Relaxed surfaces of WGe2 (I4/mmm)

Miller indices refer to the conventional cell with roughly a = 3.3 Å, c = 8.2 Å. A slab's termination, or an adsorbate's site, needn't be the most stable one. Unless it was free, the lattice is the bulk crystal's, which may come from another functional.

A (001) slab (8 Ge and 4 W atoms), relaxed in r2SCAN:
12
Lattice="3.3233 0 0 0 3.3233 0 0 0 29.6635" pbc="T T F"
Ge 0 0 7.324
W 1.662 1.662 8.741
Ge 0 0 9.993
Ge 1.662 1.662 11.443
W 0 0 12.781
Ge 1.662 1.662 14.108
Ge 0 0 15.555
W 1.662 1.662 16.882
Ge 0 0 18.221
Ge 1.662 1.662 19.67
W 0 0 20.922
Ge 1.662 1.662 22.339

A (101) slab (10 Ge and 5 W atoms), relaxed in r2SCAN:
15
Lattice="3.3233 0 0 -1.6617 4.4143 0 0 0 29.1352" pbc="T T F"
Ge 1.662 0.489 7.399
W 1.662 3.108 8.537
Ge 0 1.261 9.345
Ge 0 3.746 10.454
W 1.662 1.885 11.528
Ge 0 0.037 12.519
Ge 0 2.513 13.526
W 1.662 0.661 14.568
Ge 1.662 3.225 15.609
Ge 0 1.286 16.616
W 0 3.852 17.607
Ge 1.662 1.991 18.681
Ge 0 0.062 19.79
W 0 2.629 20.598
Ge 1.662 0.834 21.736

A (110) slab (14 Ge and 7 W atoms), relaxed in r2SCAN:
21
Lattice="4.6999 0 0 -2.3499 4.0896 0 0 0 28.8396" pbc="T T F"
Ge 2.35 1.277 7.262
Ge 0 2.813 7.262
W 0 0 7.553
Ge 0 1.36 9.69
Ge 2.35 2.729 9.69
W 2.35 0 9.78
W 0 0 12.086
Ge 2.35 1.338 12.064
Ge 0 2.752 12.064
W 2.35 0 14.42
Ge 0 1.333 14.42
Ge 2.35 2.756 14.42
W 0 0 16.754
Ge 2.35 1.338 16.775
Ge 0 2.752 16.775
W 2.35 0 19.059
Ge 0 1.36 19.149
Ge 2.35 2.729 19.149
W 0 0 21.287
Ge 2.35 1.277 21.578
Ge 0 2.813 21.578

A (103) slab (14 Ge and 7 W atoms), relaxed in r2SCAN:
21
Lattice="3.3233 0 0 -1.6617 6.4479 0 0 0 27.4427" pbc="T T F"
Ge 0 3.279 7.334
Ge 1.662 5.675 7.271
W 1.662 1.276 7.596
W 0 5.141 9.439
Ge 0 0.823 9.507
Ge 1.662 3.045 9.48
Ge 1.662 0.473 11.642
W 0 2.597 11.64
Ge 1.662 4.72 11.554
W 0 0.049 13.721
Ge 1.662 2.18 13.703
Ge 0 4.366 13.74
W 1.662 3.949 15.802
Ge 0 6.073 15.8
Ge 0 1.826 15.889
Ge 1.662 5.724 17.936
W 1.662 1.406 18.004
Ge 0 3.501 17.963
W 0 5.27 19.847
Ge 1.662 3.267 20.109
Ge 0 0.872 20.172
